Relaxed structures from a DFT study of the hcp Ru(0001) / 11 atomic planes of Ta-terminated WC-type TaN(0001) / hcp Ru(0001) junction

They can include metastable forms and reference structures, such as a clean host or a free molecule. Learned potentials proposed many of the starting structures, and made any amorphous part.

The stack (N65Ru159Ta78), relaxed in r2SCAN under constraints:
302
Lattice="10.7408 0 0 -5.3704 9.3018 0 0 0 50" pbc="T T F"
Ru 0 1.55 6.5
Ru 2.685 1.55 6.5
Ru 5.37 1.55 6.5
Ru 8.056 1.55 6.5
Ru -1.343 3.876 6.5
Ru 1.343 3.876 6.5
Ru 4.028 3.876 6.5
Ru 6.713 3.876 6.5
Ru -2.685 6.201 6.5
Ru 0 6.201 6.5
Ru 2.685 6.201 6.5
Ru 5.37 6.201 6.5
Ru -4.028 8.527 6.5
Ru -1.343 8.527 6.5
Ru 1.343 8.527 6.5
Ru 4.028 8.527 6.5
Ru 0 0 8.639
Ru 2.685 0 8.639
Ru 5.37 0 8.639
Ru 8.056 0 8.639
Ru -1.343 2.325 8.639
Ru 1.343 2.325 8.639
Ru 4.028 2.325 8.639
Ru 6.713 2.325 8.639
Ru -2.685 4.651 8.639
Ru 0 4.651 8.639
Ru 2.685 4.651 8.639
Ru 5.37 4.651 8.639
Ru -4.028 6.976 8.639
Ru -1.343 6.976 8.639
Ru 1.343 6.976 8.639
Ru 4.028 6.976 8.639
Ru 5.375 1.539 10.779
Ru 8.059 1.539 10.761
Ru 0.009 1.555 10.773
Ru 2.692 1.561 10.779
Ru -1.343 3.875 10.752
Ru 1.35 3.884 10.76
Ru 4.036 3.874 10.786
Ru 6.713 3.865 10.773
Ru -2.697 6.204 10.76
Ru -0.01 6.206 10.773
Ru 2.681 6.198 10.787
Ru 5.373 6.2 10.788
Ru -4.03 8.534 10.786
Ru -1.356 8.527 10.779
Ru 1.336 8.52 10.786
Ru 4.028 8.531 10.787
Ru 0.002 0.035 12.914
Ru 2.678 0.03 12.915
Ru 4.055 2.317 12.915
Ru 6.727 2.277 12.903
Ru -1.333 2.371 12.861
Ru 1.376 2.363 12.903
Ru -2.649 4.619 12.86
Ru -0.044 4.637 12.861
Ru 5.401 4.633 12.913
Ru 2.716 4.656 12.919
Ru -1.393 6.989 12.903
Ru 1.31 6.961 12.913
Ru 4.026 6.977 12.903
Ru 6.692 7.001 12.918
Ru -0.023 9.282 12.915
Ru 2.675 9.273 12.919
Ru 8.215 1.523 15.009
Ru 0.012 1.769 15.017
Ru 6.897 3.756 15.015
Ru 1.286 4.027 15.009
Ru -2.793 6.077 15.008
Ru -0.2 6.101 15.016
Ru 5.401 1.471 15.083
Ru 2.738 1.619 15.084
Ru 4.133 3.891 15.101
Ru 2.723 6.242 15.055
Ru 5.314 6.215 15.054
Ru 1.302 8.427 15.106
Ru -1.429 8.539 15.085
Ru 4.04 8.473 15.055
Ru -4.096 8.606 15.105
Ta -1.349 3.876 17.123
Ta 2.395 0.278 17.334
Ta 10.184 0.962 17.314
Ta 7.25 1.775 17.311
Ta 4.402 2.432 17.335
Ta 1.54 3.071 17.312
Ta 6.472 4.645 17.313
Ta 3.602 5.292 17.329
Ta 0.779 6.019 17.313
Ta -2.096 6.781 17.311
Ta 5.688 7.454 17.33
Ta 2.774 8.18 17.33
Ta -0.105 8.919 17.335
N -0.128 2.669 18.722
N 7.736 3.422 18.721
N -0.914 5.537 18.721
N 8.535 0.55 18.778
N 5.655 1.26 18.817
N 2.784 1.948 18.817
N 4.843 4.112 18.8
N 1.959 4.797 18.779
N 6.94 6.28 18.778
N 4.022 6.976 18.781
N 1.131 7.697 18.801
N -1.747 8.42 18.816
N -4.651 9.12 18.8
Ta -1.349 3.876 20.133
Ta 2.367 0.296 20.21
Ta -0.533 1.015 20.186
Ta 7.322 1.737 20.189
Ta 4.433 2.447 20.21
Ta 1.538 3.153 20.19
Ta 6.506 4.599 20.185
Ta 3.61 5.303 20.199
Ta 0.72 6.013 20.186
Ta -2.167 6.737 20.189
Ta 5.676 7.457 20.199
Ta 2.778 8.168 20.199
Ta -0.108 8.884 20.21
N 8.563 0.539 21.632
N 5.676 1.255 21.643
N 2.778 1.968 21.643
N -0.118 2.686 21.616
N 7.746 3.404 21.615
N 4.851 4.118 21.637
N 1.955 4.826 21.632
N -0.934 5.536 21.615
N 6.917 6.262 21.631
N 4.021 6.976 21.636
N 1.131 7.687 21.637
N -1.761 8.404 21.643
N -4.659 9.124 21.637
Ta -1.349 3.876 23.048
Ta 2.368 0.298 23.073
Ta -0.525 1.015 23.062
Ta 7.327 1.731 23.062
Ta 4.434 2.446 23.072
Ta 1.54 3.159 23.064
Ta 6.502 4.593 23.061
Ta 3.608 5.306 23.068
Ta 0.716 6.02 23.063
Ta -2.173 6.736 23.063
Ta 5.674 7.453 23.068
Ta 2.782 8.168 23.068
Ta -0.109 8.884 23.073
N 8.566 0.536 24.5
N 5.674 1.252 24.503
N 2.78 1.968 24.505
N -0.111 2.684 24.495
N 7.741 3.4 24.493
N 4.847 4.115 24.502
N 1.955 4.829 24.502
N -0.935 5.544 24.495
N 6.914 6.261 24.499
N 4.021 6.976 24.504
N 1.13 7.69 24.504
N -1.762 8.407 24.504
N -4.655 9.122 24.503
Ta 2.368 0.298 25.941
Ta -0.523 1.013 25.935
Ta 7.327 1.729 25.931
Ta 4.433 2.445 25.938
Ta 1.54 3.16 25.937
Ta -1.349 3.877 25.927
Ta 6.499 4.591 25.931
Ta 3.606 5.306 25.94
Ta 0.716 6.023 25.938
Ta -2.175 6.739 25.935
Ta 5.674 7.452 25.939
Ta 2.783 8.168 25.94
Ta -0.109 8.885 25.94
N 8.57 0.533 27.367
N 5.674 1.252 27.368
N 2.778 1.968 27.374
N -0.11 2.683 27.365
N 7.74 3.399 27.357
N 4.843 4.113 27.367
N 1.952 4.831 27.374
N -0.935 5.55 27.365
N 6.914 6.261 27.366
N 4.022 6.972 27.375
N 1.133 7.694 27.375
N -1.76 8.41 27.374
N -4.653 9.119 27.374
Ta 2.369 0.298 28.814
Ta -0.52 1.011 28.809
Ta 7.331 1.729 28.798
Ta 4.43 2.444 28.81
Ta 1.533 3.162 28.814
Ta -1.352 3.88 28.797
Ta 6.497 4.587 28.798
Ta 3.602 5.302 28.818
Ta 0.715 6.03 28.817
Ta -2.174 6.742 28.809
Ta 5.676 7.444 28.814
Ta 2.789 8.166 28.818
Ta -0.103 8.891 28.815
N 8.587 0.55 30.21
N 5.696 1.268 30.208
N 2.768 1.97 30.237
N -0.135 2.695 30.207
N 7.739 3.399 30.185
N 4.848 4.089 30.21
N 1.923 4.84 30.243
N -0.958 5.557 30.209
N 6.915 6.234 30.207
N 4.028 6.943 30.243
N 1.155 7.714 30.243
N -1.753 8.418 30.236
N -4.648 9.11 30.237
Ta 2.37 0.298 31.68
Ta -0.495 1.045 31.699
Ta 7.373 1.759 31.678
Ta 4.447 2.406 31.7
Ta 1.469 3.188 31.698
Ta -1.398 3.902 31.677
Ta 6.501 4.537 31.678
Ta 3.581 5.196 31.697
Ta 0.632 6.1 31.697
Ta -2.215 6.746 31.699
Ta 5.685 7.377 31.698
Ta 2.892 8.202 31.698
Ta -0.048 8.933 31.698
Ru 7.741 3.401 33.941
Ru 3.684 1.04 33.961
Ru 8.977 1.027 33.957
Ru 1.069 1.069 33.961
Ru 6.312 1.069 33.957
Ru -0.27 3.331 33.957
Ru 2.465 3.395 34.01
Ru 5.066 3.514 33.96
Ru -1.564 5.659 33.96
Ru 6.437 5.801 33.958
Ru -0.371 7.972 34.012
Ru -3.02 8.09 33.963
Ru 5.015 8.136 34.011
Ru 1.127 5.642 34.106
Ru 3.737 5.856 34.104
Ru 2.243 8.006 34.105
Ru -0.339 1.83 36.118
Ru 2.379 1.851 36.128
Ru 5.049 1.882 36.118
Ru 7.712 1.86 36.128
Ru -1.652 4.147 36.129
Ru 6.42 4.196 36.128
Ru -2.97 6.491 36.119
Ru -4.348 8.835 36.129
Ru -1.663 8.82 36.128
Ru 1.04 4.135 36.168
Ru 3.744 4.202 36.164
Ru -0.308 6.462 36.164
Ru 2.372 6.502 36.217
Ru 5.085 6.532 36.168
Ru 0.986 8.838 36.169
Ru 3.674 8.842 36.164
Ru 1.026 1.078 38.263
Ru 3.715 1.076 38.262
Ru 6.387 1.085 38.271
Ru 9.072 1.08 38.269
Ru -0.319 3.387 38.271
Ru 2.381 3.395 38.278
Ru 5.065 3.408 38.269
Ru 7.74 3.401 38.266
Ru -1.655 5.714 38.27
Ru 1.024 5.709 38.295
Ru 3.729 5.732 38.295
Ru 6.412 5.73 38.27
Ru -3.001 8.049 38.262
Ru -0.325 8.044 38.278
Ru 2.357 8.063 38.295
Ru 5.054 8.063 38.277
Ru -0.315 1.85 40.414
Ru 2.371 1.85 40.414
Ru 5.056 1.85 40.414
Ru 7.741 1.85 40.414
Ru -1.657 4.176 40.414
Ru 1.028 4.176 40.414
Ru 3.713 4.176 40.414
Ru 6.398 4.176 40.414
Ru -3 6.501 40.414
Ru -0.315 6.501 40.414
Ru 2.371 6.501 40.414
Ru 5.056 6.501 40.414
Ru -4.342 8.827 40.414
Ru -1.657 8.827 40.414
Ru 1.028 8.827 40.414
Ru 3.713 8.827 40.414
Ru 1.028 1.075 42.553
Ru 3.713 1.075 42.553
Ru 6.398 1.075 42.553
Ru 9.084 1.075 42.553
Ru -0.315 3.401 42.553
Ru 2.371 3.401 42.553
Ru 5.056 3.401 42.553
Ru 7.741 3.401 42.553
Ru -1.657 5.726 42.553
Ru 1.028 5.726 42.553
Ru 3.713 5.726 42.553
Ru 6.398 5.726 42.553
Ru -3 8.051 42.553
Ru -0.315 8.051 42.553
Ru 2.371 8.051 42.553
Ru 5.056 8.051 42.553

One of the parted halves (N65Ru80Ta78), relaxed in r2SCAN with the first 32 atoms held:
223
Lattice="10.7408 0 0 -5.3704 9.3018 0 0 0 50" pbc="T T F"
Ru 0 1.55 6.5
Ru 2.685 1.55 6.5
Ru 5.37 1.55 6.5
Ru 8.056 1.55 6.5
Ru -1.343 3.876 6.5
Ru 1.343 3.876 6.5
Ru 4.028 3.876 6.5
Ru 6.713 3.876 6.5
Ru -2.685 6.201 6.5
Ru 0 6.201 6.5
Ru 2.685 6.201 6.5
Ru 5.37 6.201 6.5
Ru -4.028 8.527 6.5
Ru -1.343 8.527 6.5
Ru 1.343 8.527 6.5
Ru 4.028 8.527 6.5
Ru 0 0 8.639
Ru 2.685 0 8.639
Ru 5.37 0 8.639
Ru 8.056 0 8.639
Ru -1.343 2.325 8.639
Ru 1.343 2.325 8.639
Ru 4.028 2.325 8.639
Ru 6.713 2.325 8.639
Ru -2.685 4.651 8.639
Ru 0 4.651 8.639
Ru 2.685 4.651 8.639
Ru 5.37 4.651 8.639
Ru -4.028 6.976 8.639
Ru -1.343 6.976 8.639
Ru 1.343 6.976 8.639
Ru 4.028 6.976 8.639
Ru -0.004 1.536 10.783
Ru 2.696 1.545 10.776
Ru 5.379 1.557 10.785
Ru 8.055 1.55 10.787
Ru -1.341 3.864 10.784
Ru 1.339 3.859 10.758
Ru 4.044 3.881 10.759
Ru 6.727 3.88 10.783
Ru -2.687 6.199 10.791
Ru -0.011 6.194 10.776
Ru 2.672 6.212 10.758
Ru 5.368 6.213 10.777
Ru -4.03 8.529 10.791
Ru -1.341 8.527 10.791
Ru 1.331 8.537 10.783
Ru 4.016 8.531 10.785
Ru 2.687 4.652 12.836
Ru 2.694 0.001 12.926
Ru 5.364 0.031 12.935
Ru 8.027 0.01 12.925
Ru 1.355 2.285 12.885
Ru 6.735 2.345 12.925
Ru 9.403 2.296 12.925
Ru 4.059 2.352 12.89
Ru -2.655 4.64 12.935
Ru 0.007 4.611 12.889
Ru 5.4 4.682 12.886
Ru -4.033 6.984 12.925
Ru -1.348 6.969 12.925
Ru 1.301 6.987 12.884
Ru 3.989 6.991 12.889
Ru 5.346 9.282 12.935
Ru 1.442 3.793 14.946
Ru 2.559 6.156 14.947
Ru 2.779 1.545 15.044
Ru 4.052 4.006 14.95
Ru -0.055 6.121 15.041
Ru 5.33 6.286 15.042
Ru 0.046 1.481 15.097
Ru 8.055 1.549 15.112
Ru 5.381 1.663 15.094
Ru -1.249 3.808 15.092
Ru 6.753 3.95 15.097
Ru -2.705 6.239 15.09
Ru -3.987 8.52 15.092
Ru -1.372 8.492 15.091
Ru 1.256 8.519 15.096
Ru 3.922 8.478 15.096
Ta 4.762 0.55 17.353
Ta 1.785 1.332 17.356
Ta -1.084 2.047 17.375
Ta 6.814 2.683 17.375
Ta 3.896 3.34 17.356
Ta 0.946 4.244 17.356
Ta -1.902 4.891 17.354
Ta 5.999 5.522 17.355
Ta 3.206 6.345 17.354
Ta 0.266 7.078 17.355
Ta -2.686 7.745 17.373
Ta 5.19 8.491 17.353
Ta 2.317 9.206 17.375
N 3.083 0.114 18.817
N 0.18 0.839 18.846
N 5.162 2.234 18.844
N 2.238 2.985 18.81
N -0.645 3.702 18.843
N 7.229 4.378 18.846
N 4.342 5.087 18.811
N 1.469 5.858 18.81
N -1.439 6.563 18.817
N 6.407 7.254 18.817
N 3.531 7.996 18.842
N 0.64 8.714 18.846
N 8.053 1.544 18.868
Ta 4.744 0.588 20.244
Ta 1.848 1.307 20.239
Ta 3.916 3.446 20.236
Ta 1.029 4.175 20.235
Ta -1.86 4.886 20.244
Ta 5.991 5.589 20.239
Ta 3.104 6.311 20.235
Ta 0.211 7.035 20.239
Ta -2.687 7.744 20.239
Ta 5.165 8.457 20.244
Ta -1.038 2.025 20.255
Ta 6.811 2.731 20.255
Ta 2.275 9.175 20.255
N 3.093 0.112 21.681
N 0.205 0.827 21.687
N 8.054 1.543 21.696
N 5.157 2.257 21.687
N 2.266 2.976 21.679
N -0.621 3.695 21.687
N 7.228 4.405 21.687
N 4.336 5.116 21.679
N 1.447 5.838 21.679
N -1.445 6.554 21.681
N 6.403 7.264 21.681
N 3.514 7.979 21.687
N 0.617 8.698 21.687
Ta 4.747 0.588 23.117
Ta 1.856 1.305 23.115
Ta -1.035 2.021 23.121
Ta 6.813 2.735 23.121
Ta 3.921 3.45 23.114
Ta 1.031 4.168 23.114
Ta -1.86 4.883 23.118
Ta 5.988 5.596 23.115
Ta 3.098 6.312 23.114
Ta 0.206 7.03 23.115
Ta -2.687 7.744 23.115
Ta 5.163 8.458 23.117
Ta 2.271 9.174 23.121
N 3.096 0.111 24.552
N 0.205 0.827 24.553
N 8.054 1.543 24.556
N 5.161 2.258 24.553
N 2.27 2.974 24.551
N -0.621 3.69 24.553
N 7.228 4.405 24.553
N 4.336 5.12 24.551
N 1.445 5.836 24.551
N -1.447 6.552 24.552
N 6.402 7.266 24.552
N 3.511 7.981 24.553
N 0.618 8.698 24.553
Ta 4.749 0.589 25.987
Ta 1.857 1.304 25.987
Ta -1.034 2.02 25.989
Ta 6.814 2.735 25.989
Ta 3.922 3.451 25.986
Ta 1.031 4.167 25.986
Ta -1.861 4.882 25.987
Ta 5.988 5.597 25.987
Ta 3.097 6.313 25.986
Ta 0.205 7.028 25.987
Ta -2.687 7.744 25.986
Ta 5.162 8.459 25.987
Ta 2.27 9.175 25.989
N 3.096 0.111 27.421
N 0.205 0.827 27.421
N 8.054 1.543 27.422
N 5.162 2.258 27.421
N 2.27 2.974 27.421
N -0.621 3.689 27.421
N 7.228 4.405 27.421
N 4.336 5.12 27.421
N 1.444 5.836 27.421
N -1.448 6.551 27.421
N 6.402 7.267 27.421
N 3.51 7.982 27.421
N 0.618 8.698 27.421
Ta 4.749 0.589 28.864
Ta 1.857 1.304 28.864
Ta -1.034 2.02 28.865
Ta 6.814 2.735 28.865
Ta 3.923 3.451 28.864
Ta 1.031 4.166 28.864
Ta -1.861 4.882 28.864
Ta 5.988 5.597 28.864
Ta 3.097 6.313 28.864
Ta 0.205 7.028 28.864
Ta -2.687 7.744 28.864
Ta 5.162 8.459 28.864
Ta 2.27 9.175 28.865
N 3.097 0.112 30.262
N 0.205 0.827 30.262
N 8.054 1.543 30.263
N 5.162 2.258 30.262
N 2.27 2.974 30.262
N -0.621 3.689 30.262
N 7.228 4.405 30.262
N 4.336 5.12 30.262
N 1.444 5.836 30.262
N -1.448 6.552 30.262
N 6.401 7.267 30.262
N 3.51 7.982 30.262
N 0.618 8.698 30.262
Ta 4.749 0.588 31.731
Ta 1.857 1.304 31.73
Ta -1.035 2.02 31.731
Ta 6.814 2.735 31.731
Ta 3.923 3.451 31.73
Ta 1.031 4.166 31.73
Ta -1.861 4.882 31.73
Ta 5.988 5.597 31.73
Ta 3.096 6.313 31.73
Ta 0.205 7.028 31.73
Ta -2.687 7.744 31.73
Ta 5.162 8.459 31.73
Ta 2.27 9.175 31.731

One of the parted halves (Ru80), relaxed in r2SCAN with the first 32 atoms held:
80
Lattice="10.7408 0 0 -5.3704 9.3018 0 0 0 50" pbc="T T F"
Ru 0.306 1.254 40.466
Ru 2.991 1.254 40.466
Ru 5.676 1.254 40.466
Ru 8.362 1.254 40.466
Ru -1.037 3.579 40.466
Ru 1.649 3.579 40.466
Ru 4.334 3.579 40.466
Ru 7.019 3.579 40.466
Ru -2.379 5.905 40.466
Ru 0.306 5.905 40.466
Ru 2.991 5.905 40.466
Ru 5.676 5.905 40.466
Ru -3.722 8.23 40.466
Ru -1.037 8.23 40.466
Ru 1.649 8.23 40.466
Ru 4.334 8.23 40.466
Ru 1.649 0.479 42.605
Ru 4.334 0.479 42.605
Ru 7.019 0.479 42.605
Ru 9.704 0.479 42.605
Ru 0.306 2.804 42.605
Ru 2.991 2.804 42.605
Ru 5.676 2.804 42.605
Ru 8.362 2.804 42.605
Ru -1.037 5.13 42.605
Ru 1.649 5.13 42.605
Ru 4.334 5.13 42.605
Ru 7.019 5.13 42.605
Ru -2.379 7.455 42.605
Ru 0.306 7.455 42.605
Ru 2.991 7.455 42.605
Ru 5.676 7.455 42.605
Ru 1.649 0.478 34.108
Ru 4.334 0.478 34.107
Ru 7.02 0.478 34.108
Ru 9.705 0.478 34.107
Ru 0.306 2.804 34.107
Ru 2.992 2.803 34.107
Ru 5.677 2.803 34.107
Ru 8.363 2.804 34.107
Ru -1.036 5.129 34.108
Ru 1.649 5.129 34.107
Ru 4.334 5.129 34.108
Ru 7.02 5.129 34.107
Ru -2.379 7.454 34.107
Ru 0.307 7.454 34.107
Ru 2.992 7.455 34.107
Ru 5.677 7.454 34.107
Ru 0.306 1.254 36.17
Ru 2.992 1.254 36.17
Ru 5.677 1.254 36.171
Ru 8.362 1.254 36.17
Ru -1.036 3.579 36.17
Ru 1.649 3.58 36.171
Ru 4.334 3.579 36.17
Ru 7.02 3.58 36.171
Ru -2.379 5.905 36.17
Ru 0.307 5.905 36.171
Ru 2.992 5.905 36.171
Ru 5.677 5.905 36.17
Ru -3.721 8.23 36.17
Ru -1.036 8.231 36.171
Ru 1.649 8.23 36.17
Ru 4.335 8.23 36.171
Ru 1.648 0.478 38.326
Ru 4.334 0.477 38.326
Ru 7.019 0.478 38.326
Ru 9.704 0.478 38.326
Ru 0.306 2.803 38.326
Ru 2.991 2.803 38.326
Ru 5.676 2.803 38.326
Ru 8.362 2.803 38.326
Ru -1.037 5.129 38.326
Ru 1.649 5.128 38.326
Ru 4.334 5.128 38.326
Ru 7.019 5.129 38.326
Ru -2.379 7.454 38.326
Ru 0.306 7.454 38.326
Ru 2.991 7.454 38.326
Ru 5.676 7.454 38.326
